Relaxed structures: La2Y2Sn2O

In La2Y2Sn2O, every Sn atom was replaced by Ge or Pt. Each began in the structure of La2Y2Sn2O, and the atoms and the lattice relaxed within its symmetry.

La2Y2Sn2O (I4/mmm), relaxed in LDA (VASP):
{"group": "I4/mmm", "cell": {"a": 4.607, "c": 16.72}, "sites": [["La", "4e", 0, 0, 0.171], ["O", "2a", 0, 0, 0], ["Sn", "4e", 0, 0, 0.367], ["Y", "4c", 0, 0.5, 0]]}

La2Y2Ge2O (I4/mmm), relaxed in LDA (VASP):
{"group": "I4/mmm", "cell": {"a": 4.494, "c": 15.956}, "sites": [["Ge", "4e", 0, 0, 0.37], ["La", "4e", 0, 0, 0.1749], ["O", "2a", 0, 0, 0], ["Y", "4c", 0, 0.5, 0]]}

La2Y2Pt2O (I4/mmm), relaxed in PBEsol (our DFT code):
{"group": "I4/mmm", "cell": {"a": 4.645, "c": 14.606}, "sites": [["La", "4e", 0, 0, 0.1844], ["O", "2a", 0, 0, 0], ["Pt", "4e", 0, 0, 0.3742], ["Y", "4c", 0, 0.5, 0]]}

La2Y2Pt2O (I4/mmm), relaxed in LDA (VASP):
{"group": "I4/mmm", "cell": {"a": 4.602, "c": 14.506}, "sites": [["La", "4e", 0, 0, 0.184], ["O", "2a", 0, 0, 0], ["Pt", "4e", 0, 0, 0.3739], ["Y", "4c", 0, 0.5, 0]]}

La2Y2Ge2O (I4/mmm), held on the lattice of La2Y2Sn2O, relaxed in r2SCAN (our DFT code):
{"group": "I4/mmm", "cell": {"a": 4.688, "c": 17.194}, "sites": [["Ge", "4e", 0, 0, 0.3734], ["La", "4e", 0, 0, 0.1748], ["O", "2a", 0, 0, 0], ["Y", "4c", 0, 0.5, 0]]}

La2Y2Ge2O (I4/mmm), held on the lattice of La2Y2Sn2O, relaxed in PBEsol (our DFT code):
{"group": "I4/mmm", "cell": {"a": 4.638, "c": 16.896}, "sites": [["Ge", "4e", 0, 0, 0.3719], ["La", "4e", 0, 0, 0.1738], ["O", "2a", 0, 0, 0], ["Y", "4c", 0, 0.5, 0]]}

La2Y2Ge2O (I4/mmm), held on the lattice of La2Y2Sn2O, relaxed in LDA (VASP):
{"group": "I4/mmm", "cell": {"a": 4.607, "c": 16.72}, "sites": [["Ge", "4e", 0, 0, 0.3716], ["La", "4e", 0, 0, 0.1733], ["O", "2a", 0, 0, 0], ["Y", "4c", 0, 0.5, 0]]}
